Relaxed surfaces of Al3ZnAs3S (Pmn21)

Miller indices refer to the conventional cell with roughly a = 7.9 Å, b = 6.8 Å, c = 6.5 Å. A slab's termination, or an adsorbate's site, needn't be the most stable one. Unless it was free, the lattice is the bulk crystal's, which may come from another functional.

A (010) slab (12 Al, 12 As, 4 S and 4 Zn atoms), relaxed in r2SCAN:
32
Lattice="6.5162 0 0 0 7.923 0 0 0 25.3605" pbc="T T F"
As 5.778 3.962 6.707
S 5.791 0 6.986
Al 3.554 3.962 7.459
Zn 3.593 0 7.581
As 2.376 1.989 8.106
Al 6.412 1.987 8.055
As 2.376 5.934 8.106
Al 6.412 5.936 8.055
Al 3.212 1.983 10.422
As 5.654 1.976 10.392
Al 3.212 5.94 10.422
As 5.654 5.947 10.392
Al 6.459 0 11.531
Zn 6.46 3.962 11.492
As 2.386 0 11.585
S 2.453 3.962 11.551
S 5.711 0 13.81
Al 3.201 3.962 13.83
As 5.644 3.962 13.775
Zn 3.202 0 13.868
Al 6.47 1.979 14.939
Al 6.47 5.944 14.939
As 2.396 1.986 14.968
As 2.396 5.937 14.968
Al 3.154 1.975 17.305
As 5.634 1.973 17.254
Al 3.154 5.948 17.305
As 5.634 5.95 17.254
Zn 0.335 3.962 17.78
Al 0.296 0 17.901
S 2.533 3.962 18.375
As 2.52 0 18.654

A (120) slab (24 Al, 24 As, 8 S and 8 Zn atoms), relaxed in r2SCAN:
64
Lattice="6.5162 0 0 0 17.2521 0 0 0 25.9962" pbc="T T F"
As 5.728 1.18 6.815
As 2.442 3.776 7.047
Al 3.49 1.68 7.465
As 5.739 8.095 7.465
Al 0.206 3.185 7.679
S 2.485 10.389 8.124
Al 3.554 8.407 8.304
Zn 0.171 10.039 8.42
S 5.759 14.98 8.578
As 2.364 0.026 8.797
Al 6.402 17.19 8.819
Zn 3.547 15.233 9.111
Al 3.213 4.507 9.237
As 5.657 4.586 9.318
Al 6.451 6.887 9.442
As 2.384 6.776 9.602
Al 3.218 11.337 10.097
As 5.662 11.417 10.08
As 2.39 13.595 10.398
Al 6.462 13.725 10.38
Al 3.202 0.909 10.935
As 5.647 0.908 10.944
S 2.455 3.175 11.134
Zn 6.456 3.182 11.142
S 5.725 7.742 11.615
Zn 3.214 7.75 11.703
Al 6.466 10.016 11.935
As 2.393 10.018 11.951
Al 3.206 14.483 12.535
As 5.647 14.551 12.527
As 2.381 16.78 12.779
Al 6.454 16.814 12.788
Al 3.196 4.077 13.209
As 5.639 4.111 13.217
As 2.389 6.339 13.469
Al 6.464 6.408 13.462
As 5.651 10.873 14.045
Al 3.208 10.875 14.061
Zn 6.472 13.141 14.294
S 2.467 13.148 14.381
Zn 3.198 0.457 14.854
S 5.713 0.464 14.862
As 2.389 2.73 15.052
Al 6.46 2.73 15.061
Al 3.204 7.166 15.616
As 5.648 7.296 15.599
As 2.404 9.473 15.916
Al 6.476 9.553 15.899
As 5.643 14.115 16.394
Al 3.193 14.004 16.555
As 2.399 16.305 16.678
Al 6.471 16.384 16.76
Zn 0.289 5.658 16.885
As 5.622 3.612 17.199
Al 3.144 3.701 17.177
S 2.501 5.911 17.418
Zn 3.429 10.852 17.576
Al 0.296 12.483 17.692
S 5.743 10.502 17.872
Al 3.464 0.454 18.317
Al 0.232 1.959 18.531
As 2.481 12.796 18.531
As 5.7 17.115 18.949
As 2.47 2.458 19.181

A (110) slab (12 Al, 12 As, 4 S and 4 Zn atoms), relaxed in r2SCAN:
32
Lattice="6.5162 0 0 0 10.4553 0 0 0 23.4741" pbc="T T F"
S 2.491 2.248 7.105
As 5.726 10.299 7.222
Zn 0.209 1.965 7.525
Al 3.539 0.419 7.905
As 2.461 6.065 8.025
As 5.614 3.73 8.708
Al 3.139 3.829 8.682
Al 0.241 5.845 8.801
Al 6.433 9.762 9.477
As 2.368 9.656 9.595
Al 3.192 7.371 9.939
As 5.632 7.537 10.048
As 2.369 3.008 10.844
Al 6.435 2.958 10.9
S 5.709 0.731 11.311
Zn 3.19 0.759 11.295
S 2.451 6.723 12.163
Zn 6.448 6.695 12.179
As 5.627 4.445 12.63
Al 3.177 4.495 12.574
As 2.374 10.371 13.426
Al 6.45 0.082 13.536
As 5.626 8.252 13.879
Al 3.175 8.146 13.997
Al 3.499 1.608 14.673
Al 6.398 3.624 14.792
As 2.356 3.723 14.766
As 5.719 1.388 15.45
Al 0.281 7.035 15.569
Zn 3.467 5.488 15.949
As 2.468 7.61 16.252
S 5.749 5.205 16.369

A (100) slab (12 Al, 12 As, 4 S and 4 Zn atoms), relaxed in r2SCAN with the first 16 atoms held:
32
Lattice="6.5162 0 0 0 6.822 0 0 0 27.824" pbc="T T F"
Al 6.513 2.286 10.946
As 5.692 4.57 10.932
As 2.434 2.252 10.969
Al 3.255 4.536 10.955
Al 3.262 1.113 12.931
As 5.7 1.112 12.931
Zn 0.006 5.648 12.931
S 2.505 5.678 12.931
As 2.434 2.252 14.893
Al 6.513 2.286 14.916
Al 3.255 4.536 14.907
As 5.692 4.57 14.93
S 5.763 1.144 16.892
Zn 3.264 1.174 16.892
Al 0.004 5.709 16.892
As 2.442 5.71 16.892
As 2.485 2.085 6.647
As 5.694 4.635 6.817
Al 0.327 2.639 7.459
Al 3.426 4.115 7.451
Zn 3.167 1.228 8.843
Al 6.482 5.66 8.892
S 5.779 1.157 8.966
As 2.426 5.71 8.99
Al 6.482 2.236 18.949
As 2.42 2.297 18.917
As 5.705 4.548 18.873
Al 3.262 4.567 18.887
Al 3.599 0.817 20.355
Zn 0.243 6.056 20.402
S 2.54 5.697 20.767
As 5.793 1.29 21.078
